Relaxed point defects in Sr2PbO4 (Pbam)

Each is one defect in a periodic cell, named by the atoms that it adds and removes. Nearby atoms may have rearranged, and its site needn't be the most stable one. Unless it was free, the lattice is the bulk crystal's, which may come from another functional.

O in place of one Pb atom (O49Pb11Sr24, charge +1, atomic moments summing to 2.5 μB), loosely relaxed in r2SCAN:
84
Lattice="6.1689 -10.1289 0 6.1689 10.1289 0 6.1689 0 10.5393" pbc="T T T"
O 10.079 -3.102 0.005
O 6.945 -1.996 0.011
Pb 6.176 -0.009 0.012
O 5.385 1.961 0.002
O 2.247 3.082 0.01
O 5.314 -8.581 0.097
O 11.856 0.243 0.428
O 10.965 -0.318 1.3
O 4.48 -5.65 1.74
O 7.862 -4.557 1.745
Sr 5.674 -3.283 1.744
Sr 8.723 -1.885 1.721
O 4.803 -0.499 1.736
O 7.603 0.482 1.743
Sr 6.611 3.255 1.747
O 7.858 5.559 1.742
Sr 6.683 -6.965 1.799
Sr 2.622 -1.731 1.77
Sr 3.588 1.871 1.775
Sr 9.612 1.929 1.838
O 4.466 4.551 1.757
Sr 5.725 6.839 1.755
O 7.753 -9.552 2.185
O 8.422 -6.975 3.541
Pb 9.244 -5.027 3.519
O 10.075 -3.059 3.467
O 6.984 -1.983 3.475
O 13.112 -1.957 3.508
Pb 6.182 -0.007 3.47
O 11.491 1.91 3.509
O 5.385 1.969 3.502
O 8.407 3.15 3.546
Pb 9.243 5.091 3.517
O 10.053 7.039 3.49
Pb 12.537 0.073 3.718
O 7.619 0.506 5.127
Sr 9.741 -8.288 5.242
Sr 5.717 -3.216 5.244
Sr 8.805 -1.836 5.249
O 4.821 -0.514 5.232
O 10.638 -5.543 5.256
O 7.871 -4.531 5.273
Sr 11.873 -3.217 5.273
O 11.002 -0.503 5.273
Sr 9.713 1.836 5.306
Sr 6.61 3.281 5.262
Sr 12.793 3.28 5.299
O 10.642 4.568 5.263
O 7.867 5.617 5.264
Sr 8.81 8.292 5.289
O 13.801 0.518 5.438
Pb 6.304 0.037 6.897
O 8.439 -7.012 7.027
Pb 9.257 -5.061 7.03
O 10.071 -3.112 7.041
O 6.995 -1.981 6.968
O 13.125 -1.982 7.037
O 5.346 1.949 7.001
O 11.545 1.958 7.037
O 8.427 3.143 7.014
Pb 9.246 5.078 7.018
O 10.059 7.033 7.019
Pb 12.337 -0.013 7.108
O 7.725 0.556 8.409
O 10.816 9.493 8.436
Sr 8.777 -1.744 8.747
Sr 15.839 1.792 8.716
Sr 11.869 6.916 8.739
Sr 12.849 -7.032 8.76
O 10.667 -5.666 8.824
O 14.03 -4.57 8.792
Sr 11.842 -3.3 8.796
Sr 14.866 -1.931 8.796
O 10.96 -0.507 8.813
O 13.746 0.476 8.816
Sr 9.747 1.849 8.782
Sr 12.796 3.255 8.797
O 10.639 4.561 8.786
O 14.028 5.57 8.784
Pb 9.248 -5.062 10.528
O 10.04 -3.102 10.537
O 14.635 3.086 10.527
Pb 9.247 5.055 10.534
O 13.25 7.986 10.533

O in place of one Pb atom (O49Pb11Sr24, charge -1, atomic moments summing to 0.8 μB), loosely relaxed in r2SCAN:
84
Lattice="6.1689 -10.1289 0 6.1689 10.1289 0 6.1689 0 10.5393" pbc="T T T"
O 10.074 -3.095 -0.001
O 6.979 -1.98 0
Pb 6.187 -0.002 0.001
O 5.396 1.973 0.003
O 2.261 3.077 0.015
O 8.468 3.091 -0.001
O 11.485 1.506 0.193
O 11.469 0.061 0.341
O 10.933 -0.321 1.643
O 4.495 -5.649 1.744
O 7.864 -4.57 1.74
Sr 5.691 -3.271 1.739
Sr 8.761 -1.847 1.715
O 4.827 -0.496 1.716
O 7.594 0.502 1.74
O 7.859 5.557 1.748
Sr 5.73 6.905 1.749
Sr 6.686 -7.031 1.796
Sr 2.624 -1.701 1.77
Sr 3.61 1.88 1.783
Sr 9.647 1.907 1.842
Sr 6.626 3.263 1.752
O 4.481 4.574 1.751
O 7.855 -9.547 2.277
O 8.438 -6.958 3.547
Pb 9.252 -5.017 3.517
O 10.072 -3.054 3.48
O 7.006 -1.995 3.461
O 13.129 -1.958 3.522
Pb 6.192 -0.005 3.485
O 5.388 1.989 3.495
O 8.42 3.133 3.548
Pb 9.248 5.081 3.516
O 10.061 7.031 3.48
Pb 12.501 0.076 3.642
O 11.505 1.957 3.575
O 4.808 -0.522 5.13
Sr 9.731 -8.322 5.248
Sr 5.72 -3.219 5.24
O 7.574 0.491 5.15
O 10.653 4.56 5.244
O 7.858 5.605 5.244
O 10.653 -5.527 5.255
O 7.878 -4.531 5.279
Sr 11.877 -3.206 5.265
Sr 8.789 -1.824 5.271
O 10.988 -0.507 5.27
Sr 9.685 1.807 5.324
Sr 6.612 3.267 5.261
Sr 12.801 3.271 5.31
Sr 8.831 8.322 5.286
O 13.763 0.52 5.43
O 8.461 -7.027 7.037
Pb 9.272 -5.072 7.04
O 10.083 -3.117 7.045
O 6.994 -2.01 6.963
O 13.136 -1.977 7.031
Pb 6.171 -0.002 6.98
O 5.353 2.015 6.97
O 11.534 1.97 7.039
O 8.43 3.144 7.022
Pb 9.247 5.06 7.016
O 10.052 6.977 6.983
Pb 12.335 -0.005 7.081
O 10.679 9.579 8.217
O 7.793 0.56 8.294
Sr 14.94 -1.863 8.746
Sr 8.77 -1.726 8.738
Sr 11.85 7.008 8.736
Sr 12.844 -7.097 8.779
O 10.687 -5.645 8.821
O 14.023 -4.601 8.793
Sr 11.874 -3.279 8.795
O 10.97 -0.507 8.807
O 13.718 0.507 8.812
Sr 15.909 1.698 8.752
Sr 9.757 1.846 8.783
Sr 12.824 3.25 8.795
O 10.652 4.563 8.798
O 14.032 5.568 8.786
Pb 9.263 -5.067 10.528
O 10.063 -3.107 10.537
Pb 9.248 5.06 10.526
O 13.26 8.014 10.538

O in place of one Pb atom (O49Pb11Sr24, charge -3, atomic moments summing to 0.9 μB), loosely relaxed in r2SCAN:
84
Lattice="6.1689 -10.1289 0 6.1689 10.1289 0 6.1689 0 10.5393" pbc="T T T"
O 5.076 -7.393 0.002
O 7.862 -4.627 1.747
Sr 2.562 -1.775 1.746
O 4.809 -0.542 1.717
O 7.555 0.489 1.718
O 4.497 4.554 1.734
Sr 5.728 6.985 1.737
Sr 6.715 -7.041 1.805
O 4.492 -5.564 1.807
Sr 5.697 -3.281 1.753
Sr 8.781 -1.877 1.777
Sr 9.747 1.723 1.783
Sr 3.599 1.81 1.775
Sr 6.65 3.227 1.751
O 7.858 5.518 1.782
O 10.668 -0.535 2.307
O 1.67 0.525 2.291
Pb 9.28 -5.081 3.523
O 10.062 -3.156 3.539
O 6.994 -2.017 3.49
Pb 6.182 -0.032 3.476
Pb 12.351 -0.031 3.534
O 5.371 1.958 3.492
O 8.463 3.063 3.507
Pb 9.264 5.044 3.508
O 10.062 7.017 3.508
O 8.488 -7.011 3.554
O 13.159 -2.039 3.577
O 11.54 1.992 3.569
O 4.807 -0.535 5.139
O 7.553 0.489 5.142
Sr 6.639 3.209 5.244
Sr 9.717 -8.37 5.259
O 10.671 -5.587 5.275
O 7.864 -4.596 5.278
Sr 5.72 -3.259 5.252
Sr 11.89 -3.258 5.28
Sr 8.816 -1.81 5.262
Sr 9.718 1.76 5.276
Sr 12.808 3.208 5.293
O 10.672 4.542 5.26
O 7.862 5.532 5.255
Sr 8.816 8.317 5.269
O 10.977 -0.534 5.393
O 13.721 0.488 5.393
O 8.462 -7.067 7.026
Pb 9.261 -5.087 7.028
O 10.063 -3.114 7.025
O 6.989 -2.037 6.956
O 13.163 -2.016 7.043
Pb 6.177 -0.029 6.997
O 5.369 1.992 6.965
O 11.54 1.96 7.042
O 8.486 3.118 6.981
Pb 9.277 5.048 7.01
O 10.062 6.973 6.995
Pb 12.349 -0.03 7.059
O 7.838 0.521 8.24
O 10.668 9.594 8.231
Sr 12.882 -7.047 8.732
O 10.661 -5.566 8.727
Sr 15.912 1.725 8.747
O 14.031 -4.626 8.787
Sr 11.867 -3.281 8.782
Sr 14.951 -1.879 8.758
Sr 8.731 -1.778 8.787
O 10.977 -0.544 8.817
O 13.725 0.488 8.815
Sr 9.768 1.809 8.757
Sr 12.819 3.228 8.781
O 10.665 4.554 8.798
O 14.026 5.518 8.752
Sr 11.896 6.985 8.796
O 11.684 -8.752 10.523
O 10.097 -3.148 10.536
O 16.222 -3.115 10.537
O 13.15 -2.001 10.537
Pb 12.348 -0.028 10.536
O 11.552 1.945 10.536
O 8.469 3.045 10.536
O 14.58 3.092 10.536
Pb 9.263 5.035 10.536
Pb 15.42 5.044 10.536
O 13.266 7.933 10.536

Sr in place of one O atom (O47Pb12Sr25, charge +2), loosely relaxed in r2SCAN:
84
Lattice="6.1689 -10.1289 0 6.1689 10.1289 0 6.1689 0 10.5393" pbc="T T T"
O 10.145 -3.061 0.023
O 6.935 -1.96 0.033
Pb 10.974 -0.581 0.006
Pb 6.153 0.015 0.04
O 8.529 3.078 0.015
Pb 3.111 5.056 0.004
O 5.542 -8.454 0.096
O 2.246 2.983 0.068
O 6.798 8.527 0.111
Sr 1.463 0.661 0.163
O 7.899 -4.54 1.75
O 4.581 -0.39 1.723
Sr 6.568 -6.709 1.813
O 4.479 -5.54 1.761
Sr 5.701 -3.235 1.754
Sr 2.643 -2.062 1.798
Sr 8.693 -1.922 1.841
O 7.506 0.506 1.776
Sr 9.741 1.796 1.828
Sr 3.835 2.1 1.829
Sr 6.767 3.27 1.755
O 4.508 4.549 1.753
O 7.888 5.609 1.763
Sr 5.711 6.861 1.849
O 10.729 -0.562 2.365
O 8.432 -7.066 3.473
O 6.924 -1.982 3.504
O 13.224 -1.867 3.52
Pb 6.157 0.011 3.507
O 5.442 2.03 3.545
O 11.625 1.968 3.517
O 8.494 3.105 3.522
O 10.092 7.007 3.538
Pb 9.266 -5.093 3.566
O 10.098 -3.166 3.558
Pb 9.291 5.052 3.558
Pb 12.156 -0.065 3.857
O 4.798 -0.474 5.167
O 7.583 0.506 5.187
Sr 9.755 -8.31 5.299
O 10.65 -5.606 5.284
O 7.876 -4.582 5.269
Sr 5.732 -3.251 5.268
Sr 11.906 -3.273 5.318
Sr 8.79 -1.832 5.251
O 13.709 0.506 5.338
Sr 9.704 1.835 5.31
Sr 12.836 3.227 5.302
Sr 6.653 3.256 5.265
O 10.674 4.527 5.267
O 7.881 5.591 5.255
Sr 8.854 8.336 5.322
O 10.895 -0.513 5.525
Pb 6.241 0.02 6.938
O 8.479 -7.027 7.046
Pb 9.277 -5.076 7.029
O 10.091 -3.133 7.032
O 7.013 -1.989 6.994
O 13.135 -1.973 7.035
O 5.412 1.998 7.007
O 11.601 1.989 7.025
O 8.457 3.155 7.023
Pb 9.275 5.069 7.006
O 10.091 6.974 7.033
Pb 12.373 0.012 7.171
O 10.775 9.56 8.262
O 7.818 0.55 8.448
Sr 12.807 -6.885 8.738
Sr 14.871 -1.919 8.748
Sr 8.806 -1.835 8.706
Sr 15.934 1.821 8.74
Sr 9.871 1.951 8.695
Sr 11.915 6.867 8.726
O 10.676 -5.596 8.806
O 14.054 -4.57 8.846
Sr 11.867 -3.252 8.812
O 13.748 0.51 8.838
Sr 12.876 3.251 8.808
O 10.653 4.545 8.822
O 14.055 5.585 8.807
O 10.946 -0.478 8.859
Pb 9.285 -5.086 10.527
O 10.049 -3.112 10.524
O 11.6 2.019 10.537

Sr in place of one O atom (O47Pb12Sr25, charge +4), loosely relaxed in r2SCAN:
84
Lattice="6.1689 -10.1289 0 6.1689 10.1289 0 6.1689 0 10.5393" pbc="T T T"
O 5.353 -8.202 0.041
Pb 9.25 -5.062 0.008
O 10.1 -3.079 0
O 6.934 -1.934 0.021
Pb 6.233 0.05 0.028
O 8.452 3.088 0.004
O 2.3 2.928 0.066
O 7.232 8.492 0.157
O 7.886 -4.551 1.723
Sr 6.586 -6.784 1.75
O 4.471 -5.575 1.76
Sr 5.742 -3.262 1.756
Sr 8.778 -1.827 1.755
O 11.018 -0.525 1.756
O 4.572 -0.39 1.75
O 7.534 0.518 1.767
Sr 9.707 1.816 1.766
Sr 6.737 3.286 1.765
O 4.501 4.606 1.761
O 7.884 5.58 1.776
Sr 5.69 6.919 1.756
Sr 2.658 -2.22 1.936
Sr 3.803 2.27 1.935
O 8.384 -6.99 3.506
O 10.08 -3.068 3.498
O 6.947 -1.956 3.478
O 13.154 -1.888 3.503
Pb 6.145 -0.006 3.521
O 11.565 1.906 3.463
O 8.457 3.083 3.52
Pb 9.216 -5.003 3.556
O 5.445 1.976 3.582
Pb 9.304 5 3.569
O 10.141 6.936 3.608
Pb 12.181 -0.065 3.723
O 10.615 -5.599 5.224
Sr 8.749 -1.855 5.25
O 4.76 -0.507 5.246
O 7.863 5.617 5.241
Sr 9.689 -8.324 5.28
O 7.87 -4.533 5.279
Sr 5.715 -3.262 5.294
Sr 11.875 -3.269 5.272
O 10.863 -0.528 5.343
O 7.567 0.48 5.254
O 13.672 0.487 5.281
Sr 9.67 1.824 5.267
Sr 12.79 3.234 5.272
Sr 6.6 3.268 5.276
O 10.63 4.504 5.324
Sr 8.797 8.312 5.322
Pb 6.18 0.015 6.931
O 8.428 -7.042 7.018
Pb 9.285 -5.125 6.997
O 10.111 -3.183 6.987
O 6.918 -1.955 7.035
O 5.334 1.936 7.033
O 11.572 1.955 6.982
O 8.383 3.168 6.979
Pb 9.193 5.118 6.984
O 13.09 -1.949 7.057
Pb 12.304 -0.003 7.1
O 10.047 7.027 7.055
Sr 8.73 -2.131 8.621
Sr 9.842 2.201 8.586
O 17.012 -0.567 8.709
Sr 12.795 -6.946 8.79
O 10.639 -5.62 8.789
O 14.035 -4.602 8.849
Sr 11.881 -3.297 8.803
Sr 14.892 -1.863 8.801
O 7.482 0.531 8.798
O 13.694 0.52 8.803
Sr 15.85 1.843 8.754
Sr 12.855 3.264 8.791
O 10.629 4.56 8.792
O 14.033 5.585 8.789
Sr 11.812 6.842 8.757
O 10.787 -0.416 8.87
Pb 18.208 -0.08 10.357
Pb 9.286 -5.099 10.533
O 10.059 -3.108 10.529
Sr 9.144 0.158 10.513
O 11.476 1.959 10.528

Sr in place of one O atom (O47Pb12Sr25, charge +3, atomic moments summing to 0.8 μB), loosely relaxed in r2SCAN:
84
Lattice="6.1689 -10.1289 0 6.1689 10.1289 0 6.1689 0 10.5393" pbc="T T T"
O 10.18 -2.965 0.026
O 6.923 -1.958 0.034
Pb 11.101 -0.62 0.016
Pb 6.143 0.015 0.04
O 8.525 3.078 0.015
Pb 3.109 5.075 0.006
O 5.547 -8.532 0.105
O 2.233 2.994 0.068
O 6.87 8.514 0.116
Sr 1.543 0.673 0.162
O 7.907 -4.528 1.731
O 4.573 -0.382 1.735
O 4.499 4.566 1.732
Sr 6.571 -6.706 1.813
O 4.479 -5.553 1.762
Sr 5.697 -3.239 1.756
Sr 2.657 -2.068 1.801
Sr 8.668 -1.926 1.838
O 7.51 0.503 1.772
Sr 9.724 1.81 1.814
Sr 3.84 2.116 1.834
Sr 6.766 3.264 1.756
O 7.894 5.6 1.766
Sr 5.719 6.825 1.853
O 10.737 -0.574 2.217
O 8.425 -7.047 3.467
O 6.908 -1.975 3.513
O 13.198 -1.858 3.494
Pb 6.149 0.014 3.512
O 11.613 1.934 3.496
O 8.49 3.102 3.527
O 10.089 7.001 3.544
Pb 9.257 -5.076 3.574
O 10.092 -3.15 3.55
O 5.438 2.025 3.553
Pb 9.29 5.047 3.559
Pb 12.177 -0.061 3.835
O 4.797 -0.477 5.221
O 7.591 0.504 5.179
Sr 9.748 -8.305 5.294
O 10.645 -5.606 5.277
O 7.871 -4.575 5.274
Sr 11.892 -3.269 5.32
Sr 5.722 -3.25 5.272
Sr 8.773 -1.845 5.261
O 13.71 0.506 5.33
Sr 9.697 1.843 5.315
Sr 12.832 3.226 5.3
Sr 6.648 3.255 5.269
O 10.67 4.525 5.276
O 7.874 5.599 5.255
Sr 8.84 8.328 5.312
O 10.887 -0.516 5.46
Pb 6.268 0.031 6.928
O 8.476 -7.03 7.043
Pb 9.278 -5.081 7.035
O 10.084 -3.136 7.031
O 6.986 -1.972 7.018
O 13.124 -1.968 7.026
O 5.402 1.966 7.027
O 11.599 1.982 7.016
O 8.449 3.168 7.032
Pb 9.265 5.08 7
O 10.083 6.987 7.041
Pb 12.368 0.01 7.16
O 7.817 0.554 8.449
O 10.767 9.554 8.394
Sr 12.81 -6.883 8.738
Sr 8.815 -1.846 8.711
Sr 9.878 1.966 8.689
Sr 11.915 6.833 8.723
O 10.68 -5.609 8.81
Sr 11.86 -3.256 8.809
Sr 14.846 -1.924 8.759
O 10.94 -0.474 8.847
O 13.748 0.505 8.838
Sr 15.92 1.832 8.754
Sr 12.877 3.245 8.807
O 10.647 4.561 8.845
O 14.057 5.578 8.806
O 14.063 -4.554 8.864
Pb 9.286 -5.087 10.526
O 10.053 -3.116 10.525
O 11.595 2.018 10.535

Sr in place of one Pb atom (O48Pb11Sr25, charge -2), loosely relaxed in r2SCAN:
84
Lattice="6.1689 -10.1289 0 6.1689 10.1289 0 6.1689 0 10.5393" pbc="T T T"
Sr 6.598 -6.9 1.747
O 7.859 -4.56 1.743
O 4.797 -0.531 1.742
O 7.545 0.529 1.74
O 4.482 4.555 1.742
Sr 5.743 6.896 1.747
O 4.472 -5.532 1.799
Sr 5.712 -3.224 1.758
Sr 2.597 -1.848 1.75
Sr 8.807 -1.827 1.77
Sr 3.534 1.824 1.768
Sr 9.744 1.845 1.752
Sr 6.63 3.218 1.759
O 7.869 5.528 1.798
O 10.822 -0.492 1.996
O 1.52 0.488 1.997
O 8.447 -7.004 3.524
Pb 9.257 -5.063 3.508
O 10.065 -3.125 3.524
O 6.997 -1.971 3.503
Pb 6.174 -0.005 3.502
Pb 12.339 -0.001 3.517
O 5.345 1.962 3.503
O 8.438 3.097 3.525
Pb 9.255 5.062 3.524
O 10.071 7.027 3.524
O 13.151 -1.996 3.551
O 11.527 1.993 3.552
O 4.784 -0.515 5.208
O 7.557 0.512 5.208
Sr 9.713 -8.317 5.268
O 10.655 -5.574 5.257
O 7.855 -4.56 5.258
Sr 5.712 -3.231 5.263
Sr 11.88 -3.231 5.27
Sr 8.796 -1.815 5.268
O 10.954 -0.515 5.326
O 13.725 0.511 5.325
Sr 9.713 1.812 5.266
Sr 6.629 3.225 5.265
Sr 12.798 3.226 5.27
O 10.655 4.555 5.275
O 7.854 5.57 5.274
Sr 8.796 8.312 5.265
O 8.44 -7.03 7.009
Pb 9.256 -5.064 7.009
O 10.072 -3.1 7.008
O 6.982 -1.997 6.981
O 13.165 -1.967 7.03
Pb 6.173 -0.002 7.015
Pb 12.338 0.001 7.033
O 5.358 1.992 6.982
O 11.513 1.966 7.03
O 8.446 3.122 7.01
Pb 9.253 5.061 7.023
O 10.063 7.002 7.009
O 16.992 -0.493 8.535
O 7.689 0.488 8.537
O 10.64 -5.531 8.736
O 14.038 5.527 8.736
Sr 12.766 -6.899 8.786
O 14.029 -4.558 8.79
Sr 11.88 -3.223 8.774
Sr 8.766 -1.847 8.781
Sr 14.976 -1.827 8.764
O 10.966 -0.533 8.794
O 13.715 0.528 8.793
Sr 9.703 1.823 8.764
Sr 15.913 1.843 8.783
Sr 12.797 3.219 8.774
O 10.649 4.556 8.79
Sr 11.912 6.897 8.786
O 11.418 -7.924 10.536
Pb 9.256 -5.065 10.537
O 10.114 -3.133 10.536
O 16.244 -3.099 10.536
O 13.167 -1.958 10.537
Sr 6.171 -0.002 10.536
Pb 12.34 -0.001 10.536
O 11.511 1.954 10.536
O 8.434 3.092 10.536
O 14.565 3.131 10.536
Pb 9.254 5.061 10.537
O 13.261 7.919 10.536

Sr in place of one Pb atom (O48Pb11Sr25, charge -1, atomic moments summing to 0.8 μB), relaxed in r2SCAN:
84
Lattice="6.1689 -10.1289 0 6.1689 10.1289 0 6.1689 0 10.5393" pbc="T T T"
O 7.866 -4.558 1.749
Sr 5.716 -3.226 1.749
O 4.798 -0.53 1.743
O 7.545 0.527 1.74
Sr 6.626 3.218 1.75
O 4.476 4.554 1.748
Sr 6.632 -6.883 1.789
O 4.478 -5.565 1.764
Sr 2.633 -1.824 1.792
Sr 8.801 -1.827 1.768
Sr 3.54 1.824 1.768
Sr 9.708 1.821 1.791
O 7.863 5.56 1.764
Sr 5.708 6.88 1.789
O 10.834 -0.492 1.975
O 1.507 0.489 1.974
O 8.444 -7.007 3.529
Pb 9.254 -5.067 3.521
O 10.065 -3.127 3.529
O 6.994 -1.969 3.499
O 13.153 -1.995 3.544
Pb 6.174 -0.002 3.499
Pb 12.34 -0.004 3.527
O 5.346 1.963 3.5
O 11.527 1.988 3.545
O 8.434 3.109 3.514
Pb 9.256 5.063 3.517
O 10.078 7.017 3.514
O 4.785 -0.516 5.207
O 7.557 0.513 5.21
Sr 9.713 -8.314 5.262
O 10.651 -5.575 5.271
O 7.859 -4.557 5.272
Sr 5.715 -3.23 5.254
Sr 11.885 -3.229 5.279
Sr 8.796 -1.817 5.261
O 10.953 -0.517 5.325
O 13.725 0.513 5.324
Sr 9.714 1.814 5.272
Sr 6.625 3.225 5.254
Sr 12.794 3.226 5.28
O 10.651 4.554 5.263
O 7.859 5.571 5.262
Sr 8.796 8.311 5.271
O 8.432 -7.023 7.019
Pb 9.253 -5.07 7.016
O 10.076 -3.115 7.018
O 6.983 -1.993 6.988
O 13.163 -1.967 7.034
Pb 6.171 -0.002 7.006
Pb 12.339 -0.001 7.033
O 5.358 1.989 6.989
O 11.514 1.965 7.035
O 8.445 3.122 7.005
Pb 9.255 5.062 7.013
O 10.065 7.003 7.004
O 17.004 -0.492 8.559
O 7.676 0.488 8.559
Sr 12.802 -6.884 8.744
Sr 8.802 -1.824 8.742
Sr 15.877 1.821 8.742
Sr 11.877 6.88 8.744
O 10.647 -5.564 8.77
O 14.034 -4.558 8.785
Sr 11.884 -3.224 8.784
Sr 14.971 -1.828 8.765
O 10.968 -0.531 8.792
O 13.712 0.526 8.792
Sr 9.709 1.823 8.765
Sr 12.795 3.221 8.784
O 10.644 4.555 8.785
O 14.032 5.561 8.769
O 11.435 -7.985 10.536
Pb 9.256 -5.065 10.536
O 10.08 -3.115 10.536
O 16.261 -3.098 10.537
O 13.167 -1.957 10.536
Sr 6.17 -0.002 10.536
Pb 12.34 -0.001 10.537
O 11.512 1.954 10.536
O 8.419 3.095 10.536
O 14.599 3.113 10.536
Pb 9.255 5.064 10.536
O 13.244 7.981 10.536

Pb in place of one O atom (O47Pb13Sr24, charge +2), loosely relaxed in r2SCAN:
84
Lattice="6.1689 -10.1289 0 6.1689 10.1289 0 6.1689 0 10.5393" pbc="T T T"
O 5.6 -8.429 0.037
O 10.16 -3.024 0.003
O 6.962 -1.958 0.013
Pb 6.192 0.02 0.032
O 2.224 3.05 0.024
O 8.54 3.093 0.004
O 6.71 8.527 0.023
Pb 1.337 0.65 0.172
O 4.491 -5.531 1.742
O 7.911 -4.517 1.739
Sr 5.698 -3.201 1.746
Sr 6.746 3.273 1.743
O 4.495 4.554 1.723
O 7.89 5.63 1.741
Sr 6.602 -6.702 1.812
Sr 2.659 -1.943 1.772
Sr 8.69 -1.923 1.849
O 4.73 -0.453 1.759
O 7.559 0.52 1.768
Sr 9.754 1.82 1.817
Sr 3.78 2.029 1.784
Sr 5.73 6.87 1.835
O 10.749 -0.554 2.336
O 8.449 -7.041 3.47
O 10.116 -3.16 3.546
O 6.953 -1.97 3.521
O 13.229 -1.865 3.503
Pb 6.185 0.025 3.491
O 5.431 2.029 3.515
O 11.629 1.978 3.507
O 8.498 3.124 3.502
Pb 9.289 5.08 3.528
O 10.085 7.036 3.512
Pb 9.285 -5.086 3.554
Pb 12.18 -0.05 3.823
O 4.795 -0.464 5.146
Sr 5.739 -3.238 5.25
Sr 8.808 -1.82 5.25
O 7.588 0.529 5.223
Sr 6.661 3.253 5.245
O 10.678 4.542 5.242
O 7.885 5.591 5.244
Sr 9.754 -8.287 5.271
O 10.664 -5.595 5.285
O 7.884 -4.566 5.264
Sr 11.912 -3.265 5.308
O 13.717 0.524 5.321
Sr 9.725 1.859 5.294
Sr 12.842 3.24 5.293
Sr 8.852 8.345 5.3
O 10.903 -0.49 5.494
Pb 6.185 0.015 6.907
O 8.481 -7.012 7.037
Pb 9.278 -5.059 7.023
O 10.087 -3.111 7.031
O 13.126 -1.958 7.008
O 7.027 -1.945 6.997
O 5.416 2.001 6.999
O 11.593 2.007 7.027
O 8.468 3.148 7.018
Pb 9.287 5.067 6.988
O 10.098 6.978 7.005
Pb 12.367 0.03 7.146
O 10.745 9.565 8.233
O 7.751 0.591 8.591
Sr 12.815 -6.84 8.711
Sr 14.848 -1.936 8.705
Sr 8.811 -1.803 8.724
Sr 15.925 1.841 8.72
Sr 9.862 1.944 8.731
Sr 11.915 6.868 8.696
O 10.677 -5.575 8.8
O 14.066 -4.537 8.816
Sr 11.857 -3.228 8.804
O 10.964 -0.478 8.84
O 13.756 0.518 8.815
Sr 12.873 3.26 8.802
O 10.658 4.559 8.816
O 14.052 5.601 8.798
Pb 9.284 -5.061 10.523
O 10.039 -3.081 10.523
Pb 17.044 -0.615 10.515
O 11.61 2.013 10.538
Pb 9.284 5.086 10.528

Pb in place of one O atom (O47Pb13Sr24, charge +4), loosely relaxed in r2SCAN:
84
Lattice="6.1689 -10.1289 0 6.1689 10.1289 0 6.1689 0 10.5393" pbc="T T T"
O 10.226 -2.798 0.004
O 6.944 -1.95 0.012
Pb 6.172 0.022 0.03
O 2.169 3.001 0.028
O 8.535 3.093 0.005
O 6.886 8.406 0.03
O 5.551 -8.624 0.057
Pb 1.454 0.739 0.16
O 4.491 -5.551 1.743
O 7.922 -4.5 1.681
Sr 5.68 -3.203 1.747
Sr 6.752 3.262 1.741
O 4.472 4.578 1.66
Sr 6.597 -6.692 1.808
Sr 2.676 -1.946 1.767
Sr 8.653 -1.916 1.838
O 4.723 -0.44 1.78
O 7.563 0.519 1.761
Sr 9.718 1.844 1.8
Sr 3.806 2.058 1.812
O 7.899 5.606 1.75
Sr 5.746 6.79 1.835
O 10.742 -0.552 2.014
O 13.17 -1.838 3.447
O 8.435 -7.004 3.461
O 10.098 -3.136 3.523
O 6.933 -1.963 3.538
Pb 6.173 0.024 3.497
O 11.612 1.924 3.461
O 5.437 2.022 3.54
O 8.493 3.121 3.517
Pb 9.283 5.075 3.522
O 10.073 7.03 3.522
Pb 9.262 -5.056 3.574
Pb 12.222 -0.03 3.785
O 4.797 -0.475 5.248
O 7.589 0.524 5.226
Sr 6.652 3.272 5.246
O 7.875 5.618 5.247
Sr 9.742 -8.29 5.266
O 10.651 -5.588 5.268
O 7.875 -4.544 5.269
Sr 5.714 -3.232 5.255
Sr 11.882 -3.25 5.302
Sr 8.781 -1.836 5.269
O 13.724 0.522 5.301
Sr 9.711 1.858 5.292
Sr 12.833 3.251 5.29
O 10.668 4.545 5.258
Sr 8.826 8.333 5.282
O 10.896 -0.501 5.371
Pb 6.223 0.035 6.914
O 8.478 -7.015 7.022
Pb 9.278 -5.065 7.036
O 10.072 -3.115 7.029
O 13.11 -1.953 6.993
O 6.97 -1.914 7.049
O 5.402 1.954 7.032
O 11.592 1.992 7.002
O 8.456 3.18 7.03
Pb 9.268 5.095 6.966
O 10.086 7.001 7.032
Pb 12.367 0.024 7.13
O 16.887 -0.531 8.547
O 7.762 0.607 8.595
Sr 12.812 -6.841 8.72
Sr 14.816 -1.921 8.722
Sr 8.822 -1.81 8.737
Sr 15.901 1.862 8.741
Sr 9.881 1.969 8.713
Sr 11.934 6.792 8.706
O 10.682 -5.597 8.806
Sr 11.843 -3.234 8.804
O 10.96 -0.467 8.811
O 13.754 0.524 8.815
Sr 12.883 3.244 8.804
O 14.061 5.575 8.793
O 14.082 -4.52 8.873
O 10.636 4.579 8.882
Pb 9.284 -5.058 10.525
O 10.046 -3.086 10.522
Pb 17.366 -0.733 10.535
O 11.598 2.012 10.537
Pb 9.261 5.079 10.533
